Relaxed structures from a DFT study of Ti on Mg's site in MgO (Fm-3m)

They can include metastable forms and reference structures, such as a clean host or a free molecule. Learned potentials proposed many of the starting structures, and made any amorphous part.

A periodic cell (Mg79O80Ti, net moment 2 μB), relaxed in DD-r2SCAN (33.3% exact exchange):
160
Lattice="4.1658 8.3316 -8.3316 8.3316 8.3316 4.1658 8.3316 -8.3316 4.1658" pbc="T T T"
O 8.33 4.167 -6.248
Mg 4.152 6.245 -6.235
Mg 8.338 6.249 -6.24
O 6.244 6.252 -6.186
Mg 6.251 8.345 -6.235
Mg 12.484 0.013 -4.169
O 8.33 2.084 -4.165
Mg 10.41 2.086 -4.166
O 12.491 2.09 -4.166
O 2.082 4.166 -4.166
Mg 4.165 4.165 -4.163
O 6.247 4.161 -4.16
Mg 8.33 4.166 -4.163
O 10.412 4.167 -4.165
Mg 12.495 4.168 -4.165
O 4.159 6.249 -4.159
Mg 6.247 6.249 -4.151
O 8.335 6.249 -4.159
Mg 10.415 6.249 -4.163
O 12.497 6.249 -4.164
O 6.248 8.337 -4.158
Mg 8.331 8.332 -4.163
O 10.413 8.331 -4.165
Mg 12.495 8.33 -4.165
O 8.33 10.414 -4.165
Mg 10.412 10.413 -4.166
O 12.492 10.409 -4.166
O 10.408 12.493 -4.166
Mg 12.489 12.489 -4.166
O 12.436 14.584 -4.162
Mg 6.251 0.001 -2.082
O 8.331 0.001 -2.082
Mg 10.412 0 -2.083
O 12.497 -0.001 -2.083
O 2.083 2.089 -2.087
Mg 4.165 2.085 -2.082
O 6.248 2.082 -2.082
Mg 8.331 2.083 -2.082
O 10.414 2.082 -2.084
Mg 12.497 2.085 -2.082
O 14.58 2.09 -2.077
O 4.165 4.166 -2.081
Mg 6.248 4.164 -2.081
O 8.331 4.165 -2.083
Mg 10.414 4.164 -2.084
O 12.497 4.167 -2.083
Mg 14.58 4.168 -2.081
O 6.247 6.249 -2.081
Mg 8.331 6.249 -2.082
O 10.415 6.249 -2.084
Mg 12.499 6.249 -2.084
O 14.581 6.249 -2.084
O 8.331 8.332 -2.082
Mg 10.414 8.333 -2.084
O 12.497 8.331 -2.083
Mg 14.58 8.33 -2.081
Mg 8.331 10.414 -2.082
O 10.414 10.415 -2.083
Mg 12.497 10.412 -2.083
O 14.579 10.409 -2.078
Mg 16.662 10.412 -2.082
Mg 10.411 12.497 -2.083
O 12.498 12.498 -2.084
Mg 14.579 12.49 -2.075
Mg 6.262 -2.083 0.001
O 8.332 -2.083 0.002
Mg 10.411 -2.083 0.003
Mg 4.173 0.008 0.001
O 6.254 0.005 0.001
Mg 8.332 0.002 0.001
O 10.414 -0.001 -0.001
Mg 12.496 0 0.002
O 2.079 0.062 0.004
Mg 2.082 2.097 0.001
O 4.17 2.089 0.001
Mg 6.25 2.085 0.001
O 8.332 2.084 0
Mg 10.414 2.08 -0.003
O 12.497 2.083 0.001
Mg 14.579 2.086 0.004
Mg 4.167 4.167 0
O 6.249 4.166 0
Mg 8.331 4.166 -0.002
O 10.414 4.16 -0.006
Mg 12.497 4.166 -0.001
O 14.58 4.167 0.002
Mg 16.661 4.164 0
Mg 6.247 6.249 -0.002
O 8.327 6.249 -0.005
Mg 10.415 6.248 -0.014
O 12.503 6.249 -0.006
Mg 14.583 6.249 -0.002
O 16.662 6.249 -0.001
Mg 18.732 6.249 0
Mg 8.332 8.331 -0.002
O 10.415 8.336 -0.005
Mg 12.497 8.332 -0.002
O 14.58 8.331 0.002
Mg 16.661 8.334 0
O 18.739 8.337 0
Mg 10.414 10.416 -0.002
O 12.497 10.415 0.001
Mg 14.579 10.413 0.003
O 10.418 6.245 2.022
Mg 6.25 -4.166 2.084
O 8.332 -4.165 2.084
Mg 10.414 -4.164 2.082
O 6.253 -2.083 2.089
Mg 8.332 -2.083 2.086
O 10.412 -2.083 2.085
Mg 12.494 -2.083 2.085
O 4.165 -0.001 2.083
Mg 6.25 0 2.084
O 8.331 -0.001 2.084
Mg 10.414 -0.002 2.082
O 12.496 -0.001 2.084
Mg 14.58 0.002 2.085
Mg 4.166 2.086 2.083
O 6.248 2.083 2.083
Mg 8.331 2.08 2.083
O 10.414 2.076 2.078
Mg 12.497 2.081 2.083
O 14.58 2.084 2.085
Mg 6.246 4.166 2.083
O 8.331 4.167 2.084
Mg 10.411 4.153 2.07
O 12.496 4.167 2.084
Mg 14.582 4.166 2.084
O 16.663 4.165 2.083
O 6.243 6.249 2.078
Mg 8.324 6.249 2.075
O 14.586 6.249 2.079
Mg 16.663 6.249 2.083
O 18.739 6.248 2.088
Mg 12.51 6.252 2.07
O 8.332 8.331 2.084
Mg 10.414 8.339 2.076
O 12.496 8.332 2.085
O 10.414 -4.163 4.166
Mg 10.414 -2.083 4.166
O 12.496 -2.083 4.165
O 10.414 -0.003 4.166
Mg 12.498 -0.002 4.166
O 14.581 -0.001 4.166
Mg 10.414 2.068 4.166
O 12.502 2.076 4.167
Mg 14.583 2.08 4.167
O 16.664 2.082 4.166
O 10.417 4.104 4.163
Mg 12.51 4.152 4.17
O 14.586 4.16 4.167
Mg 16.664 4.164 4.166
Ti 10.414 6.249 4.166
O 12.557 6.245 4.163
O 12.496 -4.165 6.249
Mg 12.496 -2.083 6.247
O 12.496 -0.001 6.249
Mg 14.577 0 6.248
O 14.58 2.083 6.249
Mg 16.663 2.085 6.249

A periodic cell (Mg79O80Ti, charge +2), relaxed in r2SCAN:
160
Lattice="4.2038 8.4076 -8.4076 8.4076 8.4076 4.2038 8.4076 -8.4076 4.2038" pbc="T T T"
Mg 4.203 6.265 -6.266
O 6.291 6.318 -6.319
Mg 6.345 8.408 -6.266
O 8.416 2.088 -4.203
Mg 10.469 2.142 -4.204
O 2.101 4.204 -4.203
Mg 4.203 4.197 -4.196
O 6.302 4.205 -4.206
Mg 8.4 4.21 -4.204
O 10.523 4.195 -4.205
O 4.203 6.32 -4.212
Mg 6.308 6.301 -4.197
O 8.404 6.307 -4.21
Mg 10.508 6.314 -4.205
O 6.289 8.408 -4.215
Mg 8.414 8.408 -4.201
O 10.506 8.408 -4.209
O 8.404 10.509 -4.21
Mg 10.508 10.501 -4.205
O 10.523 12.62 -4.205
O 12.611 0 -2.219
Mg 6.305 0 -2.101
O 8.418 0 -2.117
Mg 10.47 0 -2.062
O 2.087 2.089 -2.088
Mg 4.21 2.106 -2.105
O 6.305 2.1 -2.101
Mg 8.4 2.107 -2.098
O 10.523 2.089 -2.115
Mg 12.611 2.142 -2.062
O 14.699 2.089 -2.116
O 4.2 4.203 -2.098
Mg 6.305 4.204 -2.101
O 8.41 4.203 -2.105
Mg 10.505 4.212 -2.099
O 12.61 4.195 -2.116
Mg 14.715 4.212 -2.097
O 6.305 6.307 -2.101
Mg 8.407 6.303 -2.109
O 10.507 6.306 -2.103
Mg 12.609 6.314 -2.1
O 14.712 6.306 -2.099
Mg 16.807 6.302 -2.105
Mg 6.305 8.408 -2.101
O 8.404 8.408 -2.111
Mg 10.511 8.408 -2.11
O 12.606 8.408 -2.098
Mg 14.704 8.408 -2.104
O 16.824 8.408 -2.084
Mg 8.407 10.512 -2.109
O 10.507 10.51 -2.103
Mg 12.609 10.501 -2.1
O 14.712 10.51 -2.099
Mg 16.807 10.513 -2.105
Mg 10.505 12.603 -2.099
O 12.61 12.62 -2.116
Mg 14.715 12.603 -2.097
Mg 8.407 8.408 -0.051
Mg 6.313 -2.104 0
O 8.413 -2.101 -0.002
Mg 10.506 -2.106 0.008
Ti -0.001 0 0
O 1.984 0 0
Mg 4.255 0 0.001
O 6.315 0 -0.003
Mg 8.405 0 0.007
O 10.526 0 -0.009
Mg 2.141 2.142 0.001
O 4.194 2.088 0
Mg 6.313 2.104 0
O 8.413 2.101 -0.002
Mg 10.506 2.106 0.008
O 12.611 2.088 -0.008
Mg 14.716 2.107 0.007
Mg 4.21 4.21 0.001
O 6.308 4.205 0.003
Mg 8.408 4.197 -0.007
O 10.509 4.204 0
Mg 12.61 4.21 0.007
O 14.709 4.203 -0.002
Mg 16.808 4.197 0
Mg 6.302 6.301 -0.006
O 8.407 6.32 0.009
Mg 10.512 6.302 -0.008
O 12.605 6.307 0.003
Mg 14.705 6.304 0.001
O 16.823 6.32 0
Mg 18.877 6.265 0
O 10.491 8.408 0.01
Mg 12.613 8.408 -0.006
O 14.703 8.408 0.004
Mg 16.763 8.408 0
O 19.034 8.408 0
Mg 10.512 10.513 -0.008
O 12.604 10.509 0.003
Mg 14.705 10.512 0.001
Mg 12.61 0 0.052
O 4.203 -4.204 2.102
Mg 6.302 -4.195 2.098
O 8.408 -4.212 2.116
Mg 10.513 -4.195 2.1
Mg 4.211 -2.106 2.106
O 6.306 -2.102 2.1
Mg 8.409 -2.094 2.101
O 10.511 -2.102 2.103
Mg 12.611 -2.104 2.11
O 4.193 0 2.085
Mg 6.314 0 2.105
O 8.412 0 2.099
Mg 10.507 0 2.111
O 12.614 0 2.112
Mg 4.211 2.106 2.106
O 6.306 2.102 2.1
Mg 8.409 2.094 2.101
O 10.511 2.102 2.103
Mg 12.611 2.104 2.11
O 14.713 2.1 2.102
O 4.203 4.204 2.102
Mg 6.302 4.195 2.098
O 8.408 4.212 2.116
Mg 10.513 4.195 2.1
O 12.608 4.205 2.106
Mg 14.713 4.204 2.102
O 16.817 4.205 2.099
O 6.319 6.318 2.116
Mg 8.407 6.265 2.063
O 10.495 6.318 2.116
Mg 12.617 6.301 2.099
O 14.713 6.307 2.102
Mg 16.808 6.301 2.106
O 18.931 6.318 2.089
Mg 10.548 8.408 2.063
O 12.599 8.408 2.118
O 8.407 8.408 2.22
O 8.407 -6.423 4.204
Mg 8.407 -4.151 4.204
O 10.495 -4.212 4.205
O 8.407 -2.095 4.204
Mg 10.51 -2.094 4.206
O 12.613 -2.101 4.211
Mg 8.407 0 4.204
O 10.512 0 4.21
Mg 12.604 0 4.202
O 14.729 0 4.216
O 8.407 2.095 4.204
Mg 10.51 2.094 4.206
O 12.613 2.101 4.211
Mg 14.709 2.107 4.198
O 16.815 2.088 4.213
Mg 8.407 4.151 4.204
O 10.495 4.213 4.205
Mg 12.618 4.197 4.205
O 14.716 4.203 4.207
Mg 16.815 4.21 4.197
Mg 10.549 6.265 4.204
O 12.602 6.32 4.204
O 8.407 6.423 4.204
Mg 14.673 0 6.267
O 14.726 2.089 6.32
Mg 16.815 2.142 6.266

A periodic cell (Mg79O80Ti, charge +1, net moment 1 μB), relaxed in r2SCAN:
160
Lattice="4.2038 8.4076 -8.4076 8.4076 8.4076 4.2038 8.4076 -8.4076 4.2038" pbc="T T T"
O 8.406 4.204 -6.305
Mg 4.202 6.287 -6.266
O 6.298 6.311 -6.311
Mg 8.413 6.305 -6.3
Mg 6.326 8.408 -6.284
Mg 8.413 10.511 -6.3
Ti 12.61 0 -4.203
O 12.61 2.017 -4.203
O 8.404 2.099 -4.204
Mg 10.469 2.12 -4.203
Mg 4.202 4.2 -4.197
O 6.302 4.205 -4.204
Mg 8.401 4.207 -4.203
O 10.518 4.193 -4.204
Mg 12.61 4.228 -4.203
O 4.202 6.309 -4.201
Mg 6.308 6.305 -4.197
O 8.407 6.304 -4.205
Mg 10.509 6.308 -4.203
O 12.61 6.305 -4.203
O 6.302 8.408 -4.204
Mg 8.412 8.408 -4.2
O 10.509 8.408 -4.204
Mg 12.61 8.408 -4.203
O 8.407 10.511 -4.205
Mg 10.509 10.507 -4.203
O 12.61 10.51 -4.203
O 10.518 12.623 -4.204
Mg 12.61 12.587 -4.203
O 12.61 14.799 -4.202
Mg 6.304 0 -2.101
O 8.407 0 -2.103
Mg 10.487 0 -2.08
O 12.61 0 -2.107
O 2.095 2.096 -2.095
Mg 4.209 2.103 -2.104
O 6.304 2.102 -2.101
Mg 8.4 2.103 -2.097
O 10.514 2.096 -2.107
Mg 12.61 2.12 -2.062
O 14.706 2.096 -2.107
O 4.201 4.202 -2.098
Mg 6.304 4.204 -2.101
O 8.408 4.202 -2.103
Mg 10.506 4.206 -2.099
O 12.609 4.193 -2.111
Mg 14.714 4.206 -2.098
O 16.814 4.204 -2.101
O 6.304 6.306 -2.101
Mg 8.407 6.305 -2.105
O 10.509 6.303 -2.103
Mg 12.61 6.308 -2.102
O 14.71 6.303 -2.102
O 8.407 8.408 -2.104
Mg 10.511 8.408 -2.105
O 12.609 8.408 -2.101
Mg 14.708 8.408 -2.104
O 16.814 8.408 -2.099
Mg 8.407 10.511 -2.105
O 10.509 10.512 -2.103
Mg 12.61 10.507 -2.101
O 14.71 10.512 -2.102
Mg 10.506 12.61 -2.099
O 12.609 12.623 -2.111
Mg 14.714 12.61 -2.098
O 10.508 -4.204 0.001
Mg 6.308 -2.103 0.002
O 8.408 -2.103 0.002
Mg 10.504 -2.103 0.008
O 2.095 0 0.001
Mg 4.226 0 0.002
O 6.308 0 0.002
Mg 8.403 0 0.006
O 10.511 0 0.001
Mg 12.609 0 0.025
Mg 2.14 2.12 0.001
O 4.204 2.099 0.002
Mg 6.308 2.103 0.002
O 8.408 2.104 0.002
Mg 10.504 2.103 0.008
O 12.609 2.099 0.003
Mg 14.716 2.103 0.007
Mg 4.208 4.207 0.001
O 6.307 4.206 0.003
Mg 8.407 4.201 -0.005
O 10.508 4.204 0.001
Mg 12.61 4.207 0.006
O 14.71 4.202 -0.001
Mg 16.808 4.201 0.001
Mg 6.301 6.305 -0.005
O 8.407 6.309 -0.001
Mg 10.513 6.305 -0.006
O 12.608 6.304 0
Mg 14.708 6.305 0
O 16.812 6.309 0
Mg 18.877 6.288 0.001
Mg 8.407 8.408 -0.023
O 10.506 8.408 0
Mg 12.613 8.408 -0.004
O 14.709 8.408 0
Mg 16.79 8.408 0
O 18.922 8.408 0.001
Mg 10.513 10.511 -0.006
O 12.608 10.511 0
Mg 14.708 10.511 0
Mg 6.303 -4.202 2.1
O 8.407 -4.215 2.113
Mg 10.511 -4.202 2.101
O 6.307 -2.104 2.104
Mg 8.406 -2.099 2.103
O 10.507 -2.104 2.105
Mg 12.609 -2.103 2.107
O 4.203 0 2.1
Mg 6.309 0 2.106
O 8.407 0 2.103
Mg 10.506 0 2.107
O 12.61 0 2.106
Mg 14.712 0 2.103
O 6.307 2.105 2.104
Mg 8.406 2.099 2.103
O 10.507 2.105 2.105
Mg 12.609 2.103 2.107
O 14.712 2.102 2.103
Mg 6.303 4.202 2.1
O 8.407 4.215 2.113
Mg 10.511 4.202 2.101
O 12.609 4.206 2.105
Mg 14.712 4.204 2.103
O 16.816 4.206 2.1
O 6.311 6.312 2.109
Mg 8.407 6.288 2.064
O 10.502 6.311 2.109
Mg 12.616 6.305 2.099
O 14.712 6.306 2.103
Mg 16.808 6.305 2.106
O 18.922 6.311 2.097
O 8.407 8.408 2.109
Mg 10.529 8.408 2.082
O 12.609 8.408 2.105
O 10.498 -4.215 4.205
Mg 10.508 -2.099 4.205
O 12.609 -2.103 4.207
O 10.508 0 4.206
Mg 12.605 0 4.202
O 14.715 0 4.206
Mg 10.508 2.099 4.205
O 12.609 2.104 4.207
Mg 14.709 2.103 4.199
O 16.815 2.099 4.203
O 10.498 4.215 4.205
Mg 12.616 4.201 4.205
O 14.715 4.202 4.206
Mg 16.814 4.207 4.199
Mg 10.547 6.288 4.205
O 12.612 6.309 4.206
Mg 12.603 -2.103 6.302
Mg 14.691 0 6.286
Mg 12.603 2.103 6.302
O 14.718 2.096 6.313
Mg 16.814 2.12 6.267

A periodic cell (Mg79O80Ti, net moment 2 μB), relaxed in r2SCAN:
160
Lattice="4.2038 8.4076 -8.4076 8.4076 8.4076 4.2038 8.4076 -8.4076 4.2038" pbc="T T T"
O 8.406 4.205 -6.305
Mg 4.192 6.302 -6.294
Mg 8.412 6.306 -6.299
Mg 6.309 8.419 -6.294
O 6.301 6.31 -6.247
Mg 12.6 0.011 -4.207
O 8.406 2.103 -4.203
Mg 10.506 2.105 -4.204
O 12.606 2.108 -4.204
O 2.101 4.204 -4.204
Mg 4.203 4.203 -4.201
O 6.304 4.2 -4.198
Mg 8.406 4.204 -4.201
O 10.507 4.204 -4.203
Mg 12.609 4.205 -4.203
O 4.197 6.306 -4.198
Mg 6.304 6.306 -4.189
O 8.41 6.306 -4.198
Mg 10.51 6.306 -4.202
O 12.611 6.306 -4.202
O 6.305 8.413 -4.197
Mg 8.407 8.407 -4.201
O 10.508 8.407 -4.203
Mg 12.609 8.406 -4.203
O 8.407 10.509 -4.203
Mg 10.507 10.508 -4.204
O 12.607 10.504 -4.203
O 10.504 12.607 -4.204
Mg 12.605 12.605 -4.203
O 12.553 14.717 -4.2
Mg 6.307 0.001 -2.1
O 8.407 0.001 -2.101
Mg 10.507 0 -2.102
O 12.612 -0.001 -2.102
O 2.102 2.107 -2.105
Mg 4.203 2.104 -2.101
O 6.305 2.101 -2.101
Mg 8.407 2.102 -2.101
O 10.509 2.101 -2.102
Mg 12.611 2.103 -2.101
O 14.713 2.108 -2.096
O 4.203 4.205 -2.101
Mg 6.305 4.202 -2.1
O 8.407 4.203 -2.101
Mg 10.509 4.202 -2.103
O 12.611 4.204 -2.102
Mg 14.713 4.205 -2.1
O 6.304 6.306 -2.1
Mg 8.407 6.306 -2.101
O 10.51 6.306 -2.103
Mg 12.613 6.306 -2.102
O 14.714 6.306 -2.102
O 8.407 8.408 -2.101
Mg 10.509 8.409 -2.103
O 12.611 8.407 -2.102
Mg 14.713 8.406 -2.1
Mg 8.407 10.509 -2.101
O 10.509 10.51 -2.102
Mg 12.611 10.508 -2.102
O 14.712 10.504 -2.097
Mg 16.814 10.507 -2.101
Mg 10.507 12.611 -2.102
O 12.612 12.611 -2.103
Mg 14.712 12.606 -2.096
Mg 6.319 -2.102 0.001
O 8.408 -2.102 0.002
Mg 10.506 -2.102 0.003
Mg 4.209 0.006 0.001
O 6.31 0.004 0.001
Mg 8.408 0.002 0.001
O 10.509 -0.001 -0.001
Mg 12.61 0 0.002
O 2.097 0.059 0.005
Mg 2.101 2.116 0.001
O 4.207 2.107 0.001
Mg 6.307 2.104 0.001
O 8.407 2.103 0.001
Mg 10.509 2.099 -0.002
O 12.611 2.102 0.001
Mg 14.712 2.104 0.003
Mg 4.205 4.205 0
O 6.306 4.204 0.001
Mg 8.407 4.204 -0.002
O 10.509 4.199 -0.005
Mg 12.611 4.204 -0.001
O 14.713 4.204 0.002
Mg 16.814 4.202 0
Mg 6.304 6.306 -0.001
O 8.404 6.306 -0.004
Mg 10.51 6.305 -0.013
O 12.616 6.306 -0.005
Mg 14.715 6.306 -0.001
O 16.814 6.306 -0.001
Mg 18.903 6.306 0
Mg 8.408 8.407 -0.001
O 10.51 8.411 -0.004
Mg 12.611 8.408 -0.002
O 14.713 8.407 0.002
Mg 16.813 8.41 0
O 18.911 8.413 0
Mg 10.509 10.511 -0.001
O 12.611 10.51 0.001
Mg 14.712 10.508 0.002
O 10.513 6.302 2.045
Mg 6.307 -4.203 2.103
O 8.408 -4.203 2.103
Mg 10.509 -4.202 2.101
O 6.31 -2.102 2.107
Mg 8.408 -2.102 2.105
O 10.507 -2.102 2.103
Mg 12.609 -2.102 2.103
O 4.203 -0.001 2.101
Mg 6.307 0 2.103
O 8.407 -0.001 2.103
Mg 10.509 -0.001 2.101
O 12.611 0 2.103
Mg 14.713 0.002 2.104
Mg 4.204 2.104 2.102
O 6.305 2.102 2.102
Mg 8.406 2.1 2.103
O 10.509 2.096 2.097
Mg 12.611 2.1 2.102
O 14.713 2.103 2.103
Mg 6.303 4.204 2.102
O 8.407 4.205 2.103
Mg 10.505 4.193 2.092
O 12.61 4.205 2.104
Mg 14.714 4.204 2.103
O 16.815 4.203 2.102
O 6.301 6.306 2.098
Mg 8.402 6.306 2.096
Mg 12.622 6.31 2.092
O 14.719 6.306 2.098
Mg 16.815 6.306 2.102
O 18.91 6.305 2.107
O 8.408 8.407 2.102
Mg 10.509 8.413 2.097
O 12.61 8.408 2.104
O 10.509 -4.201 4.204
Mg 10.509 -2.102 4.204
O 12.61 -2.102 4.203
O 10.509 -0.003 4.204
Mg 12.612 -0.001 4.204
O 14.714 -0.001 4.204
Mg 10.509 2.088 4.204
O 12.616 2.096 4.205
Mg 14.716 2.099 4.205
O 16.816 2.101 4.204
O 10.513 4.145 4.2
Mg 12.622 4.193 4.208
O 14.719 4.199 4.205
Mg 16.816 4.202 4.204
Ti 10.509 6.306 4.204
O 12.669 6.302 4.201
O 12.61 -4.203 6.306
Mg 12.61 -2.102 6.304
O 12.61 -0.001 6.306
Mg 14.711 0 6.305
O 14.713 2.102 6.306
Mg 16.815 2.104 6.306
